Relaxed structures from a DFT study of N on O's site in a stack of monoclinic HfO2(010) between TiN(001) electrodes

They can include metastable forms and reference structures, such as a clean host or a free molecule. Learned potentials proposed many of the starting structures, and made any amorphous part.

A periodic cell (Hf56N61O111Ti60), relaxed in r2SCAN:
288
Lattice="10.59 0 0 3.6134 10.0883 0 0.1023 0.1834 29.9502" pbc="T T T"
Ti 3.283 1.383 0.026
N 10.053 4.475 -0.003
Ti 8.016 4.896 0.027
N 5.949 5.301 0.021
Ti 3.882 5.804 -0.001
N 12.408 6.155 0.026
Ti 6.272 7.404 0.025
Ti 8.638 9.095 0.006
N 6.567 9.476 0.018
N 9.403 0.242 0.066
Ti 7.364 0.659 0.05
N 5.297 1.086 0.067
Ti 9.69 2.361 0.073
Ti 5.695 3.175 0.057
Ti 12.058 4.112 0.065
N 10.7 8.664 0.068
Ti 4.467 9.834 0.07
Ti 12.685 8.25 0.166
N 7.365 0.681 2.14
N 3.254 1.508 2.087
Ti 1.198 1.928 2.094
N 9.733 2.37 2.119
Ti 7.683 2.793 2.127
N 5.626 3.199 2.107
Ti 3.569 3.629 2.072
N 1.511 4.034 2.112
Ti 10.054 4.48 2.115
N 7.994 4.887 2.105
Ti 5.941 5.306 2.114
N 3.883 5.719 2.094
Ti 12.407 6.124 2.146
N 10.358 6.566 2.126
Ti 8.304 6.984 2.118
N 6.257 7.391 2.103
Ti 4.212 7.803 2.098
N 12.724 8.242 2.134
N 8.61 9.079 2.13
Ti 6.572 9.486 2.127
N 4.5 9.914 2.118
Ti 9.415 0.279 2.156
Ti 5.304 1.084 2.155
Ti 10.644 8.659 2.168
N 9.418 0.261 4.237
N 5.308 1.103 4.242
Ti 3.25 1.526 4.215
N 1.199 1.938 4.2
Ti 9.733 2.367 4.222
N 7.675 2.788 4.235
Ti 5.618 3.215 4.199
N 3.567 3.619 4.218
Ti 1.511 4.047 4.218
N 10.044 4.468 4.246
Ti 7.989 4.889 4.248
N 5.934 5.299 4.233
Ti 3.885 5.711 4.229
N 8.302 6.984 4.25
Ti 6.246 7.393 4.244
N 4.192 7.816 4.216
N 6.556 9.502 4.236
Ti 4.499 9.917 4.217
Ti 7.368 0.686 4.266
N 12.415 6.142 4.25
Ti 10.352 6.566 4.279
Ti 12.723 8.245 4.253
N 10.666 8.671 4.269
Ti 8.615 9.072 4.263
Ti 9.432 0.271 6.328
Ti 5.305 1.133 6.326
N 3.251 1.526 6.328
Ti 1.211 1.961 6.289
N 9.728 2.366 6.327
Ti 7.651 2.801 6.338
Ti 3.569 3.616 6.339
N 1.513 4.045 6.34
N 6.243 7.394 6.343
Ti 4.194 7.8 6.325
N 12.728 8.251 6.343
N 4.502 9.925 6.318
N 7.368 0.694 6.37
N 5.61 3.208 6.38
Ti 10.043 4.466 6.391
N 7.976 4.886 6.358
Ti 5.912 5.283 6.351
N 3.875 5.713 6.361
Ti 12.42 6.137 6.367
N 10.359 6.568 6.366
Ti 8.301 6.981 6.392
Ti 10.655 8.673 6.395
N 8.611 9.101 6.356
Ti 6.559 9.507 6.356
Ti 7.375 0.808 8.426
Ti 3.228 1.553 8.403
N 1.2 1.952 8.355
Ti 9.777 2.303 8.381
Ti 1.514 4.007 8.398
Ti 7.906 4.803 8.408
Ti 10.387 6.561 8.395
Ti 6.172 7.397 8.4
N 4.19 7.822 8.405
Ti 12.807 8.295 8.385
Ti 8.594 9.189 8.373
Ti 4.499 9.95 8.371
N 9.449 0.266 8.478
N 5.31 1.115 8.458
N 7.654 2.798 8.452
N 3.531 3.598 8.479
N 5.92 5.287 8.549
Ti 3.893 5.693 8.512
N 10.65 8.705 8.549
N 6.555 9.506 8.537
N 10.022 4.458 8.566
N 12.412 6.18 8.551
N 8.321 6.994 8.554
Ti 5.574 3.154 8.658
O 4.507 9.92 10.448
O 7.703 0.65 10.537
O 3.109 1.466 10.46
O 9.907 2.27 10.473
O 6.338 7.411 10.474
O 12.636 8.364 10.546
O 5.308 3.287 10.608
O 12.02 4.242 10.575
O 7.951 4.97 10.579
N 3.812 5.526 10.568
O 10.377 6.614 10.643
O 8.565 9.031 10.706
Hf 10.635 8.956 10.716
Hf 9.952 4.181 10.759
Hf 8.273 6.95 10.75
Hf 6.431 9.606 10.778
Hf 12.614 6.305 10.887
Hf 9.695 0.327 11.138
Hf 3.281 3.274 11.296
Hf 5.709 5.241 11.3
O 5.725 6.628 12.743
O 9.731 4.194 12.791
O 4.289 4.336 12.831
O 8.604 6.812 12.845
O 11.015 9.015 12.773
O 6.296 9.381 12.812
O 9.458 1.37 12.901
O 4.164 1.732 12.899
O 6.869 4.112 12.864
O 12.537 6.194 12.89
O 3.389 9.02 12.854
O 1.886 3.231 12.95
Hf 4.878 7.969 13.8
Hf 10.774 2.776 13.881
Hf 5.49 2.975 13.854
Hf 9.985 7.785 13.992
Hf 8.222 5.001 14.103
Hf 3.795 0.265 14.243
Hf 2.797 4.996 14.214
Hf 12.793 9.936 14.276
O 5.627 1.133 14.85
O 9.983 6.078 14.948
O 4.444 6.195 14.94
O 10.841 1.028 14.95
O 8.648 8.794 15.141
O 9.426 3.665 15.324
O 6.019 8.829 15.325
O 1.454 3.728 15.374
O 4.191 3.66 15.372
O 6.818 3.754 15.361
O 11.322 8.706 15.36
O 3.38 8.708 15.481
O 7.282 6.226 15.561
O 8.223 1.109 15.699
O 2.872 1.198 15.704
O 12.594 6.125 15.792
Hf 5.545 5.184 16.324
Hf 6.512 0.103 16.37
Hf 10.883 5.099 16.46
Hf 4.769 10.133 16.468
Hf 8.17 2.849 16.827
Hf 7.347 7.878 16.785
Hf 2.883 2.894 16.88
Hf 12.664 7.841 16.887
O 1.172 1.802 17.536
O 6.455 1.794 17.495
O 10.901 6.836 17.546
O 5.63 6.877 17.477
O 8.785 9.266 17.767
O 9.593 4.222 17.88
O 4.313 4.273 17.869
O 3.498 9.292 17.945
O 6.162 9.289 17.948
O 1.663 4.249 18.002
O 6.955 4.254 17.962
O 11.431 9.283 17.975
O 3.82 1.82 18.324
O 9.081 1.799 18.343
O 8.256 6.835 18.291
O 2.981 6.837 18.378
Hf 5.56 2.89 18.984
Hf 10.822 2.857 19.015
Hf 4.719 7.895 19.019
Hf 9.979 7.912 18.986
Hf 8.239 5.094 19.427
Hf 7.419 10.172 19.413
Hf 12.694 10.158 19.44
Hf 2.971 5.105 19.464
O 5.556 1.134 20.085
O 10.816 1.131 20.094
O 4.716 6.155 20.094
O 9.978 6.176 20.099
O 1.537 3.724 20.48
O 6.839 3.713 20.477
O 9.47 3.717 20.55
O 5.975 8.793 20.453
O 8.623 8.788 20.524
O 11.261 8.773 20.49
O 4.2 3.724 20.566
O 3.335 8.771 20.562
O 2.903 1.123 20.903
O 7.318 6.177 20.883
O 12.66 6.175 20.948
O 8.185 1.121 20.968
Hf 5.629 5.113 21.597
Hf 10.902 5.127 21.565
Hf 4.748 10.214 21.58
Hf 10.054 10.196 21.599
Hf 2.908 2.827 22.038
Hf 7.326 7.896 21.98
Hf 12.64 7.922 22.019
Hf 8.236 2.835 22.097
O 1.172 1.84 22.685
O 10.941 6.816 22.741
O 5.592 6.864 22.695
O 6.471 1.78 22.816
O 9.617 4.329 23.023
O 3.459 9.384 23.05
O 1.758 4.237 23.1
O 6.954 4.228 23.102
O 4.329 4.265 23.101
O 6.14 9.317 23.066
O 8.743 9.327 23.077
O 11.419 9.289 23.117
O 8.264 6.847 23.424
O 9.282 1.815 23.541
O 3.75 1.815 23.603
O 2.964 6.95 23.584
Hf 10.889 3.031 24.201
Hf 9.953 7.893 24.158
Hf 4.721 8.089 24.151
Hf 5.475 2.887 24.264
Hf 3.004 5.196 24.536
Hf 8.179 5.14 24.587
Hf 7.354 10.059 24.619
Hf 12.624 10.094 24.645
O 5.209 1.237 25.525
O 11.866 4.799 25.461
O 4.743 6.548 25.523
O 0.913 1.837 25.641
O 9.375 3.77 25.623
O 6.798 3.912 25.604
O 9.623 6.341 25.577
O 8.568 8.708 25.589
O 11.156 8.87 25.567
O 5.869 9.058 25.608
O 4.138 3.952 25.718
O 3.305 8.854 25.685
O 7.983 1.338 25.766
Hf 10.01 10.141 26.623
Hf 6.03 5.431 26.911
Hf 10.523 4.864 27.036
Hf 7.91 2.86 27.211
Hf 8.49 7.268 27.227
Hf 4.565 8.13 27.21
Hf 1.156 1.827 27.626
O 8.124 5.064 27.731
O 3.18 1.82 27.806
Hf 3.712 3.748 27.77
O 4.115 5.93 27.849
O 6.433 7.36 27.751
O 9.872 2.801 27.886
O 5.829 3.516 27.891
O 1.635 4.039 27.884
O 10.378 6.652 27.929
O 4.493 9.987 27.936
O 8.9 9.157 27.983
O 7.325 1.083 28.058
N 4.272 7.998 29.767
N 1.277 2.07 29.893
N 7.797 2.981 29.903
N 3.679 3.797 29.889
Ti 10.487 6.757 29.942
N 8.409 7.161 29.879

A periodic cell (Hf56N61O111Ti60), relaxed in r2SCAN:
288
Lattice="10.59 0 0 3.6134 10.0883 0 0.1023 0.1834 29.9502" pbc="T T T"
Ti 3.269 1.387 0.028
Ti 8.002 4.903 0.029
N 5.935 5.306 0.017
Ti 3.867 5.808 0.001
N 12.394 6.162 0.018
Ti 6.257 7.41 0.026
Ti 8.622 9.102 0.007
N 6.553 9.481 0.018
N 9.389 0.25 0.066
Ti 7.349 0.666 0.056
N 5.283 1.093 0.068
Ti 9.677 2.366 0.073
Ti 5.681 3.18 0.056
Ti 12.044 4.119 0.061
N 10.684 8.672 0.066
Ti 4.45 9.84 0.071
Ti 12.67 8.258 0.162
N 7.347 0.689 2.142
N 3.236 1.514 2.087
Ti 1.179 1.933 2.092
N 9.715 2.378 2.117
Ti 7.664 2.8 2.128
N 5.609 3.207 2.11
Ti 3.554 3.633 2.066
N 1.494 4.041 2.101
Ti 10.034 4.486 2.109
N 7.975 4.896 2.103
Ti 5.923 5.316 2.111
N 3.866 5.727 2.085
Ti 12.39 6.134 2.144
N 10.338 6.577 2.118
Ti 8.284 6.995 2.117
N 6.239 7.399 2.106
Ti 4.194 7.816 2.088
N 12.706 8.253 2.13
N 8.591 9.088 2.131
Ti 6.551 9.493 2.126
N 4.482 9.922 2.123
Ti 9.399 0.287 2.155
Ti 5.285 1.091 2.155
Ti 10.626 8.673 2.165
N 9.396 0.272 4.247
N 5.285 1.111 4.24
Ti 3.226 1.533 4.214
N 1.176 1.948 4.199
Ti 9.712 2.375 4.218
N 7.653 2.798 4.229
Ti 5.592 3.227 4.209
N 3.544 3.629 4.207
Ti 1.492 4.05 4.199
N 10.021 4.48 4.232
Ti 7.965 4.904 4.241
N 5.911 5.311 4.234
Ti 3.865 5.721 4.207
N 12.393 6.153 4.226
Ti 6.222 7.404 4.247
N 4.17 7.827 4.217
Ti 12.702 8.265 4.248
N 6.533 9.511 4.243
Ti 4.475 9.926 4.224
Ti 7.346 0.69 4.266
Ti 10.328 6.584 4.259
N 8.279 6.996 4.25
N 10.644 8.682 4.266
Ti 8.593 9.082 4.267
Ti 9.408 0.293 6.35
Ti 5.276 1.137 6.325
N 3.223 1.535 6.328
Ti 1.181 1.96 6.29
N 9.702 2.385 6.316
Ti 7.629 2.818 6.325
Ti 3.536 3.631 6.325
N 1.486 4.055 6.316
N 3.85 5.723 6.346
Ti 12.401 6.149 6.31
Ti 4.167 7.812 6.338
N 12.703 8.265 6.342
N 4.472 9.935 6.332
N 7.341 0.708 6.374
N 5.583 3.22 6.375
Ti 10.016 4.485 6.368
N 7.95 4.902 6.357
Ti 5.888 5.304 6.353
N 10.334 6.585 6.356
Ti 8.266 6.996 6.39
N 6.214 7.407 6.353
Ti 10.637 8.683 6.395
N 8.584 9.11 6.362
Ti 6.523 9.514 6.374
N 1.165 1.961 8.344
Ti 7.331 0.827 8.433
Ti 3.199 1.557 8.404
Ti 9.734 2.4 8.365
N 7.626 2.82 8.434
N 3.508 3.6 8.449
Ti 1.498 4.046 8.394
Ti 7.898 4.822 8.411
N 12.381 6.172 8.413
Ti 10.407 6.564 8.392
Ti 6.135 7.402 8.411
N 4.155 7.82 8.449
Ti 12.768 8.235 8.389
Ti 8.568 9.205 8.385
Ti 4.47 9.955 8.387
N 9.42 0.316 8.525
N 5.276 1.128 8.451
N 10.005 4.505 8.544
Ti 3.796 5.721 8.529
N 8.285 7.014 8.546
N 10.634 8.712 8.546
Ti 5.554 3.157 8.564
N 5.889 5.306 8.572
N 6.521 9.516 8.572
O 9.773 2.459 10.424
O 12.024 4.044 10.445
O 7.557 0.649 10.537
O 3.088 1.49 10.469
N 3.745 5.475 10.505
O 6.307 7.417 10.509
O 12.669 8.469 10.522
O 4.458 9.901 10.535
O 5.297 3.298 10.583
O 7.926 4.99 10.562
O 10.299 6.632 10.626
Hf 8.244 6.969 10.724
Hf 10.644 8.864 10.701
O 8.559 9.043 10.721
Hf 10.107 4.397 10.751
Hf 6.411 9.645 10.806
Hf 9.585 0.568 10.882
Hf 3.211 3.365 11.216
Hf 5.717 5.172 11.16
Hf 3.104 7.059 11.573
O 4.964 6.761 12.43
O 9.516 1.295 12.832
O 9.724 4.171 12.78
O 4.252 4.295 12.812
O 11.04 8.971 12.775
O 4.181 1.692 12.935
O 1.875 3.285 12.945
O 6.783 4.33 12.882
O 12.595 6.215 12.944
O 8.523 6.815 12.883
O 3.359 8.77 12.936
O 6.326 9.291 12.874
Hf 5.486 2.985 13.829
Hf 10.785 2.752 13.855
Hf 9.99 7.766 13.98
Hf 4.91 7.981 13.962
Hf 8.273 4.991 14.103
Hf 2.818 4.928 14.223
Hf 12.807 9.914 14.243
Hf 3.841 0.256 14.269
O 10.896 0.972 14.89
O 5.671 1.141 14.866
O 10.058 6.046 14.911
O 4.576 6.165 14.938
O 8.702 8.788 15.166
O 9.481 3.633 15.324
O 6.877 3.724 15.332
O 11.365 8.679 15.347
O 1.487 3.692 15.378
O 4.236 3.652 15.371
O 6.094 8.85 15.417
O 3.442 8.694 15.494
O 7.346 6.224 15.576
O 8.28 1.076 15.685
O 2.907 1.208 15.719
O 12.675 6.087 15.814
Hf 5.626 5.151 16.351
Hf 10.165 10.172 16.367
Hf 10.929 5.081 16.461
Hf 4.805 10.153 16.497
Hf 8.216 2.826 16.823
Hf 7.395 7.874 16.821
Hf 2.924 2.89 16.896
Hf 12.7 7.824 16.891
O 1.198 1.811 17.539
O 6.5 1.777 17.494
O 10.93 6.828 17.53
O 5.68 6.858 17.497
O 8.824 9.258 17.779
O 9.631 4.212 17.875
O 4.358 4.26 17.872
O 3.531 9.286 17.95
O 1.699 4.245 18.011
O 7.002 4.237 17.952
O 6.189 9.286 17.982
O 11.469 9.267 17.975
O 3.852 1.81 18.336
O 9.118 1.786 18.342
O 8.297 6.823 18.315
O 3.012 6.833 18.389
Hf 5.597 2.871 18.991
Hf 10.85 2.858 19.033
Hf 4.753 7.89 19.032
Hf 10.019 7.901 18.995
Hf 8.274 5.084 19.439
Hf 12.725 10.149 19.448
Hf 7.45 10.163 19.436
Hf 3.005 5.1 19.478
O 5.59 1.124 20.092
O 10.85 1.124 20.096
O 4.748 6.148 20.101
O 10.02 6.16 20.098
O 1.568 3.72 20.487
O 6.869 3.707 20.474
O 6.004 8.783 20.471
O 8.657 8.775 20.53
O 11.293 8.766 20.492
O 4.232 3.714 20.571
O 9.5 3.706 20.552
O 3.365 8.766 20.568
O 2.932 1.117 20.916
O 7.351 6.166 20.891
O 8.215 1.114 20.973
O 12.693 6.169 20.957
Hf 5.657 5.106 21.608
Hf 10.933 5.12 21.581
Hf 4.774 10.21 21.596
Hf 10.084 10.186 21.613
Hf 2.932 2.824 22.049
Hf 7.351 7.888 21.991
Hf 12.668 7.918 22.03
Hf 8.26 2.826 22.108
O 1.192 1.84 22.689
O 10.963 6.814 22.743
O 5.617 6.856 22.703
O 6.492 1.773 22.82
O 9.636 4.324 23.022
O 1.778 4.235 23.105
O 6.975 4.219 23.105
O 4.347 4.26 23.106
O 6.161 9.309 23.074
O 8.765 9.32 23.081
O 11.443 9.284 23.122
O 3.482 9.38 23.057
O 8.287 6.838 23.428
O 9.3 1.811 23.547
O 3.767 1.809 23.609
O 2.984 6.944 23.587
Hf 10.903 3.033 24.213
Hf 9.972 7.885 24.167
Hf 4.74 8.082 24.165
Hf 5.489 2.88 24.273
Hf 3.018 5.193 24.549
Hf 8.186 5.139 24.599
Hf 7.366 10.053 24.631
Hf 12.643 10.093 24.66
O 5.223 1.232 25.531
O 11.871 4.792 25.462
O 4.747 6.535 25.525
O 0.902 1.821 25.643
O 9.381 3.77 25.624
O 6.802 3.908 25.609
O 9.631 6.337 25.582
O 8.581 8.701 25.589
O 11.172 8.866 25.572
O 5.88 9.058 25.615
O 4.142 3.937 25.718
O 3.316 8.843 25.69
O 7.997 1.334 25.774
Hf 10.02 10.134 26.629
Hf 6.03 5.431 26.917
Hf 10.52 4.866 27.045
Hf 7.907 2.86 27.221
Hf 8.487 7.27 27.235
Hf 4.555 8.123 27.235
Hf 1.149 1.826 27.632
O 8.121 5.065 27.729
O 3.172 1.82 27.805
Hf 3.706 3.747 27.774
O 4.108 5.926 27.843
O 6.427 7.36 27.753
O 9.866 2.804 27.887
O 5.823 3.518 27.891
O 1.63 4.041 27.881
O 10.372 6.659 27.929
O 4.481 9.989 27.935
O 8.888 9.164 27.98
O 7.316 1.086 28.062
N 4.258 8.002 29.75
N 1.264 2.075 29.891
N 7.784 2.987 29.9
N 3.667 3.801 29.888
N 10.142 4.665 29.94
Ti 10.476 6.765 29.945
N 8.395 7.168 29.873

A periodic cell (Hf56N61O111Ti60), relaxed in r2SCAN:
288
Lattice="10.59 0 0 3.6134 10.0883 0 0.1023 0.1834 29.9502" pbc="T T T"
Ti 3.248 1.395 0.03
N 10.015 4.487 0
Ti 7.973 4.906 0.031
N 5.915 5.309 0.013
Ti 3.842 5.812 0.006
N 12.369 6.169 0.015
Ti 6.234 7.419 0.028
Ti 8.598 9.107 0.006
N 6.529 9.487 0.019
N 9.365 0.256 0.07
Ti 7.323 0.679 0.062
N 5.258 1.099 0.068
Ti 9.654 2.37 0.077
Ti 5.657 3.186 0.053
Ti 12.02 4.123 0.062
N 10.66 8.677 0.076
Ti 4.426 9.847 0.075
Ti 12.648 8.266 0.165
N 3.212 1.522 2.089
Ti 1.152 1.941 2.097
N 9.691 2.385 2.13
Ti 7.642 2.803 2.119
N 5.587 3.213 2.113
Ti 3.53 3.635 2.065
N 1.47 4.049 2.104
Ti 10.01 4.486 2.116
N 7.954 4.901 2.104
Ti 5.901 5.319 2.116
N 3.842 5.737 2.076
Ti 12.365 6.144 2.144
N 10.315 6.583 2.118
Ti 8.262 7.003 2.119
N 6.215 7.408 2.102
Ti 4.17 7.83 2.092
N 12.682 8.262 2.134
N 8.569 9.096 2.129
Ti 6.528 9.501 2.128
N 4.457 9.932 2.132
Ti 9.374 0.299 2.158
N 7.325 0.695 2.155
Ti 5.266 1.101 2.159
Ti 10.605 8.683 2.171
N 5.263 1.118 4.24
Ti 3.204 1.54 4.216
N 1.154 1.956 4.208
Ti 9.683 2.387 4.239
Ti 5.577 3.229 4.228
N 3.52 3.641 4.2
Ti 1.47 4.061 4.208
N 9.998 4.488 4.239
Ti 7.948 4.905 4.24
N 5.886 5.326 4.217
Ti 3.836 5.737 4.175
N 12.372 6.163 4.231
N 8.256 7.006 4.242
Ti 6.196 7.424 4.234
N 4.148 7.836 4.225
N 6.51 9.52 4.246
Ti 4.454 9.937 4.237
N 9.375 0.28 4.265
Ti 7.322 0.707 4.279
N 7.632 2.807 4.251
Ti 10.306 6.587 4.265
Ti 12.681 8.27 4.261
N 10.621 8.689 4.271
Ti 8.569 9.091 4.269
Ti 5.252 1.125 6.324
N 3.202 1.549 6.332
Ti 1.152 1.965 6.305
N 9.681 2.395 6.336
N 5.565 3.231 6.341
Ti 3.517 3.659 6.312
N 1.466 4.068 6.315
Ti 5.858 5.343 6.311
N 3.828 5.742 6.332
Ti 12.391 6.166 6.321
Ti 4.146 7.816 6.349
N 12.679 8.273 6.349
N 4.452 9.943 6.347
Ti 9.389 0.297 6.392
N 7.316 0.71 6.378
Ti 7.613 2.826 6.395
Ti 10.003 4.492 6.369
N 7.93 4.917 6.352
N 10.311 6.596 6.356
Ti 8.234 7.004 6.37
N 6.192 7.429 6.365
Ti 10.616 8.693 6.394
N 8.559 9.111 6.369
Ti 6.495 9.529 6.37
Ti 7.268 0.739 8.41
N 5.253 1.124 8.407
Ti 3.19 1.574 8.42
N 1.141 1.977 8.374
Ti 9.734 2.411 8.37
Ti 5.491 3.239 8.408
Ti 1.529 4.05 8.378
Ti 7.872 4.946 8.398
N 5.869 5.333 8.418
N 12.367 6.186 8.408
Ti 10.329 6.615 8.398
Ti 12.719 8.233 8.39
Ti 8.552 9.145 8.412
Ti 4.465 9.972 8.403
N 3.507 3.639 8.468
N 10.018 4.508 8.532
Ti 6.149 7.392 8.469
N 4.132 7.83 8.477
N 9.389 0.343 8.593
N 7.58 2.834 8.568
N 8.238 6.996 8.556
N 10.611 8.725 8.631
N 6.502 9.552 8.569
Ti 3.829 5.734 8.661
O 1.512 3.977 10.446
O 3.135 1.567 10.451
O 9.526 2.533 10.507
O 5.431 3.158 10.526
N 3.744 5.522 10.543
O 10.227 6.607 10.516
O 6.318 7.59 10.521
O 12.612 8.497 10.474
O 8.553 9.013 10.547
O 8.07 4.888 10.571
O 4.487 9.925 10.613
O 7.434 0.744 10.748
Hf 10.256 4.506 10.7
Hf 9.617 0.498 10.824
Hf 7.333 2.909 10.795
Hf 6.492 9.701 10.82
Hf 10.562 8.788 10.955
Hf 8.087 6.919 11.076
Hf 3.432 3.5 11.172
Hf 3.075 7.086 11.486
O 9.588 7.792 12.557
O 9.853 1.259 12.769
O 7.221 3.273 12.85
O 9.822 4.302 12.774
O 4.307 7.812 12.769
O 11.889 9.042 12.811
O 6.759 9.073 12.81
O 4.279 1.579 12.917
O 2.007 3.369 12.947
O 4.378 4.313 12.902
O 7.285 6.226 12.866
O 12.447 6.236 12.877
Hf 10.883 2.819 13.799
Hf 5.48 2.87 13.842
Hf 5.857 7.372 13.847
Hf 11.019 7.367 13.882
Hf 8.218 4.86 14.102
Hf 2.898 4.894 14.208
Hf 3.924 0.147 14.322
Hf 12.829 10.121 14.343
O 4.577 6.09 14.902
O 9.808 6.068 14.879
O 5.63 1.156 14.974
O 10.882 1.151 14.993
O 9.483 3.593 15.323
O 6.831 3.804 15.33
O 11.312 8.746 15.347
O 6.029 8.77 15.319
O 4.174 3.638 15.431
O 1.495 3.78 15.369
O 7.167 6.296 15.475
O 12.419 6.304 15.491
O 3.303 8.847 15.48
O 8.614 8.869 15.453
O 8.181 1.131 15.644
O 2.867 1.162 15.681
Hf 5.564 5.12 16.411
Hf 10.834 5.1 16.407
Hf 4.785 10.1 16.413
Hf 10.072 10.1 16.407
Hf 8.18 2.817 16.841
Hf 7.401 7.899 16.842
Hf 2.881 2.824 16.9
Hf 12.681 7.89 16.876
O 6.487 1.764 17.531
O 5.649 6.831 17.516
O 10.927 6.818 17.519
O 1.19 1.758 17.554
O 4.318 4.225 17.911
O 6.968 4.231 17.949
O 9.595 4.212 17.854
O 3.526 9.264 17.95
O 6.187 9.268 17.939
O 8.827 9.264 17.946
O 1.657 4.251 17.951
O 11.471 9.257 17.964
O 3.837 1.773 18.335
O 9.109 1.772 18.312
O 3.006 6.779 18.277
O 8.305 6.784 18.273
Hf 5.564 2.841 19.007
Hf 10.833 2.846 18.995
Hf 4.727 7.874 19.009
Hf 10.014 7.871 19.013
Hf 8.241 5.072 19.443
Hf 7.43 10.132 19.446
Hf 2.965 5.087 19.453
Hf 12.71 10.148 19.455
O 5.535 1.124 20.141
O 10.811 1.128 20.1
O 9.969 6.144 20.114
O 4.678 6.151 20.111
O 5.977 8.775 20.448
O 1.539 3.712 20.456
O 6.835 3.7 20.476
O 9.468 3.691 20.537
O 11.271 8.764 20.487
O 4.191 3.712 20.576
O 8.638 8.75 20.57
O 3.333 8.756 20.558
O 2.893 1.109 20.917
O 7.298 6.167 20.866
O 12.639 6.176 20.915
O 8.177 1.111 20.959
Hf 5.614 5.1 21.6
Hf 10.907 5.1 21.575
Hf 4.747 10.204 21.587
Hf 10.054 10.172 21.624
Hf 2.905 2.81 22.045
Hf 7.321 7.876 21.995
Hf 12.64 7.904 22.024
Hf 8.23 2.819 22.105
O 1.161 1.832 22.688
O 5.587 6.845 22.703
O 10.939 6.799 22.741
O 6.474 1.761 22.833
O 9.606 4.311 23.014
O 1.75 4.229 23.09
O 6.945 4.215 23.1
O 4.32 4.252 23.108
O 6.135 9.3 23.067
O 8.739 9.315 23.101
O 11.42 9.27 23.118
O 3.454 9.37 23.05
O 8.265 6.825 23.419
O 9.273 1.801 23.543
O 3.742 1.8 23.606
O 2.96 6.93 23.575
Hf 10.876 3.024 24.209
Hf 9.948 7.874 24.168
Hf 4.712 8.075 24.16
Hf 5.463 2.874 24.272
Hf 2.993 5.183 24.545
Hf 8.156 5.13 24.596
Hf 7.343 10.045 24.63
Hf 12.617 10.086 24.655
O 5.194 1.226 25.533
O 11.841 4.782 25.451
O 4.718 6.528 25.52
O 0.878 1.821 25.645
O 9.353 3.763 25.619
O 6.774 3.903 25.608
O 9.603 6.329 25.58
O 8.556 8.692 25.594
O 11.146 8.86 25.569
O 5.853 9.05 25.61
O 4.113 3.93 25.718
O 3.29 8.839 25.685
O 7.973 1.328 25.774
Hf 9.997 10.131 26.628
Hf 6.004 5.43 26.917
Hf 10.493 4.864 27.039
Hf 7.882 2.857 27.22
Hf 8.462 7.268 27.237
Hf 4.532 8.124 27.23
Hf 1.124 1.828 27.636
O 8.098 5.064 27.727
O 3.145 1.823 27.809
Hf 3.681 3.751 27.776
O 4.083 5.932 27.842
O 6.402 7.362 27.751
O 9.841 2.808 27.889
O 5.799 3.518 27.891
O 1.604 4.047 27.88
O 10.348 6.656 27.928
O 4.457 9.989 27.936
O 8.868 9.163 27.983
O 7.292 1.084 28.062
N 4.234 8.009 29.758
N 1.24 2.082 29.895
N 7.76 2.992 29.902
N 3.642 3.806 29.89
Ti 10.456 6.77 29.945
N 8.372 7.173 29.874
